Relaxed structures: Cr2Al3

Films of Cr2Al3 were cut with (001) or (110) faces. Each has the bulk's composition, and bare surfaces. The in-plane lattice was held at the bulk's, and all atoms relaxed.

Cr2Al3 (P4132), relaxed in r2SCAN:
{"group": "P4_132", "cell": {"a": 6.464}, "sites": [["Al", "12d", 0.0471, 0.875, 0.7029], ["Cr", "8c", 0.0681, 0.0681, 0.0681]]}

Cr2Al3 (P4132), relaxed in r2SCAN+rVV10:
{"group": "P4_132", "cell": {"a": 6.454}, "sites": [["Al", "12d", 0.0471, 0.875, 0.7029], ["Cr", "8c", 0.0681, 0.0681, 0.0681]]}

The (001) surface of Cr2Al3 (P4132), 12.9 Å film, spin-polarized, relaxed in r2SCAN (doubtful):
40
Lattice="6.4641 0 0 0 6.4641 0 0 0 25.2866" pbc="T T F"
Al 0.272 4.088 6.171
Cr 4.407 5.316 6.319
Al 1.899 6.167 6.812
Cr 2.725 3.626 7.068
Al 4.133 1.356 7.212
Al 0.732 1.919 7.812
Cr 6.021 6.05 8.023
Al 5.132 3.559 8.401
Cr 1.192 4.379 8.832
Al 3.521 5.705 8.962
Al 2.928 2.378 9.544
Cr 5.287 1.188 9.742
Al 1.304 0.288 10.103
Cr 0.448 2.777 10.502
Al 5.627 5.125 10.635
Al 2.425 4.547 11.267
Cr 3.676 0.427 11.435
Al 4.548 2.92 11.805
Cr 2.053 2.046 12.179
Al 6.181 0.78 12.332
Al 0.284 4.012 12.955
Cr 4.411 5.278 13.107
Al 1.916 6.152 13.481
Cr 2.788 3.659 13.851
Al 4.039 1.315 14.019
Al 0.838 1.893 14.652
Cr 6.016 6.009 14.785
Al 5.16 3.52 15.184
Cr 1.177 4.42 15.545
Al 3.536 5.61 15.743
Al 2.943 2.473 16.324
Cr 5.272 1.146 16.455
Al 1.332 0.327 16.886
Cr 0.443 2.818 17.264
Al 5.732 5.151 17.474
Al 2.331 4.588 18.075
Cr 3.74 0.394 18.219
Al 4.565 2.935 18.474
Cr 2.057 2.084 18.968
Al 6.192 0.856 19.116

The (001) surface of Cr2Al3 (P4132), 12.9 Å film, spin-polarized, relaxed in PBEsol (doubtful):
40
Lattice="6.4518 0 0 0 6.4518 0 0 0 25.2866" pbc="T T F"
Al 0.315 4.137 6.479
Cr 4.371 5.215 6.765
Al 1.895 6.152 7.041
Al 4.156 1.371 7.308
Cr 2.735 3.73 7.461
Al 0.743 1.916 7.975
Cr 5.976 6.045 8.182
Al 5.143 3.535 8.634
Cr 1.237 4.353 9.007
Al 3.531 5.736 9.13
Al 2.919 2.312 9.671
Cr 5.294 1.171 9.848
Al 1.285 0.296 10.2
Cr 0.457 2.768 10.58
Al 5.641 5.145 10.722
Al 2.437 4.508 11.332
Cr 3.667 0.427 11.484
Al 4.535 2.895 11.825
Cr 2.055 2.02 12.2
Al 6.149 0.785 12.342
Al 0.303 4.011 12.944
Cr 4.397 5.246 13.087
Al 1.916 6.121 13.462
Cr 2.784 3.653 13.802
Al 4.014 1.282 13.954
Al 0.811 1.92 14.564
Cr 5.994 5.994 14.707
Al 5.167 3.522 15.087
Cr 1.158 4.397 15.439
Al 3.533 5.537 15.615
Al 2.921 2.51 16.157
Cr 5.214 1.127 16.279
Al 1.309 0.309 16.652
Cr 0.476 2.819 17.104
Al 5.708 5.142 17.312
Cr 3.717 0.504 17.825
Al 2.295 4.597 17.978
Al 4.557 2.926 18.245
Cr 2.081 1.989 18.521
Al 6.136 0.911 18.807

The (001) surface of Cr2Al3 (P4132), 12.9 Å film, spin-polarized, relaxed in r2SCAN+rVV10 (doubtful):
40
Lattice="6.454 0 0 0 6.454 0 0 0 25.2866" pbc="T T F"
Cr 4.379 5.464 5.943
Al 0.208 4.116 6.287
Al 1.887 6.162 6.804
Cr 2.691 3.538 7.043
Al 4.257 1.344 7.219
Al 0.681 1.898 7.83
Cr 6.022 6.006 8.095
Al 5.112 3.561 8.463
Cr 1.204 4.368 8.841
Al 3.522 5.716 8.931
Al 2.916 2.351 9.543
Cr 5.279 1.178 9.773
Al 1.298 0.27 10.122
Cr 0.45 2.773 10.507
Al 5.605 5.117 10.652
Al 2.442 4.533 11.256
Cr 3.664 0.429 11.448
Al 4.539 2.905 11.808
Cr 2.049 2.034 12.185
Al 6.166 0.777 12.343
Al 0.288 4.004 12.944
Cr 4.405 5.261 13.102
Al 1.915 6.132 13.479
Cr 2.79 3.656 13.839
Al 4.013 1.306 14.031
Al 0.849 1.89 14.635
Cr 6.004 6 14.78
Al 5.156 3.497 15.164
Cr 1.175 4.405 15.514
Al 3.538 5.578 15.744
Cr 5.251 1.141 16.446
Al 2.932 2.489 16.356
Al 1.342 0.334 16.824
Cr 0.432 2.779 17.192
Al 5.773 5.125 17.456
Al 2.197 4.571 18.068
Cr 3.763 0.311 18.244
Al 4.567 2.935 18.482
Al 6.246 0.889 18.999
Cr 2.075 2.237 19.344

The (110) surface of Cr2Al3 (P4132), 9.1 Å film, relaxed in r2SCAN:
40
Lattice="6.4641 0 0 0 9.1417 0 0 0 21.4199" pbc="T T F"
Al 3.354 0.284 6.583
Al 1.494 2.001 6.583
Cr 2.312 4.844 6.781
Cr 2.536 6.584 6.781
Cr 3.753 2.885 7.513
Al 6.186 3.741 7.475
Al 5.126 7.687 7.475
Cr 1.095 8.542 7.513
Al 5.656 1.143 7.78
Al 4.269 5.279 8.337
Al 0.579 6.148 8.337
Al 2.424 1.143 8.948
Al 1.956 3.802 9.205
Al 2.892 7.625 9.205
Cr 4.419 2.848 9.54
Cr 0.429 8.579 9.54
Cr 6.092 4.554 10.154
Cr 5.22 6.873 10.154
Al 4.499 0.344 10.372
Al 0.349 1.942 10.372
Al 3.581 4.915 11.048
Al 1.267 6.513 11.048
Cr 2.86 2.303 11.266
Cr 1.988 9.124 11.266
Cr 1.187 4.008 11.88
Cr 3.661 7.419 11.88
Al 5.188 3.054 12.215
Al 6.124 8.373 12.215
Al 5.656 5.714 12.472
Al 3.811 0.708 13.083
Al 1.037 1.578 13.083
Al 2.424 5.714 13.64
Al 2.954 3.116 13.945
Cr 0.521 3.971 13.907
Cr 4.327 7.456 13.907
Al 1.894 8.311 13.945
Cr 5.768 0.273 14.639
Cr 5.544 2.013 14.639
Al 4.726 4.855 14.837
Al 0.122 6.572 14.837

The (110) surface of Cr2Al3 (P4132), 9.1 Å film, relaxed in PBEsol:
40
Lattice="6.4518 0 0 0 9.1242 0 0 0 21.4199" pbc="T T F"
Al 3.347 0.278 6.581
Al 1.491 2.003 6.581
Cr 2.312 4.821 6.801
Cr 2.527 6.584 6.801
Al 6.166 3.747 7.447
Al 5.124 7.658 7.447
Cr 3.739 2.88 7.532
Cr 1.1 8.525 7.532
Al 5.645 1.141 7.782
Al 4.257 5.269 8.345
Al 0.582 6.136 8.345
Al 2.419 1.141 8.957
Al 1.949 3.797 9.217
Al 2.89 7.608 9.217
Cr 4.417 2.84 9.535
Cr 0.422 8.566 9.535
Cr 6.077 4.549 10.146
Cr 5.213 6.856 10.146
Al 4.488 0.339 10.374
Al 0.35 1.942 10.374
Al 3.576 4.901 11.046
Al 1.262 6.504 11.046
Cr 2.851 2.294 11.274
Cr 1.987 9.111 11.274
Cr 1.191 4.004 11.885
Cr 3.648 7.402 11.885
Al 5.175 3.046 12.203
Al 6.116 8.359 12.203
Al 5.645 5.703 12.463
Al 3.808 0.707 13.075
Al 1.031 1.574 13.075
Al 2.419 5.703 13.638
Cr 0.513 3.963 13.888
Cr 4.326 7.442 13.888
Al 2.94 3.096 13.973
Al 1.898 8.309 13.973
Cr 5.753 0.259 14.619
Cr 5.538 2.022 14.619
Al 4.717 4.84 14.838
Al 0.122 6.565 14.838

The (110) surface of Cr2Al3 (P4132), 9.1 Å film, relaxed in r2SCAN+rVV10:
40
Lattice="6.454 0 0 0 9.1274 0 0 0 21.4199" pbc="T T F"
Al 3.352 0.283 6.58
Al 1.489 1.999 6.58
Cr 2.309 4.831 6.784
Cr 2.532 6.578 6.784
Cr 3.743 2.883 7.514
Al 6.174 3.738 7.475
Al 5.12 7.672 7.475
Cr 1.097 8.527 7.514
Al 5.647 1.141 7.789
Al 4.26 5.272 8.342
Al 0.581 6.137 8.342
Al 2.42 1.141 8.947
Al 1.952 3.798 9.207
Al 2.889 7.611 9.207
Cr 4.412 2.846 9.543
Cr 0.429 8.563 9.543
Cr 6.081 4.546 10.154
Cr 5.214 6.863 10.154
Al 4.494 0.344 10.371
Al 0.347 1.937 10.371
Al 3.574 4.908 11.049
Al 1.267 6.501 11.049
Cr 2.854 2.299 11.266
Cr 1.987 9.11 11.266
Cr 1.185 4 11.877
Cr 3.656 7.41 11.877
Al 5.179 3.047 12.213
Al 6.116 8.362 12.213
Al 5.647 5.705 12.473
Al 3.808 0.708 13.078
Al 1.033 1.574 13.078
Al 2.42 5.705 13.631
Al 2.947 3.108 13.945
Cr 0.516 3.963 13.906
Cr 4.324 7.446 13.906
Al 1.893 8.301 13.945
Cr 5.759 0.267 14.636
Cr 5.536 2.014 14.636
Al 4.716 4.847 14.84
Al 0.124 6.562 14.84
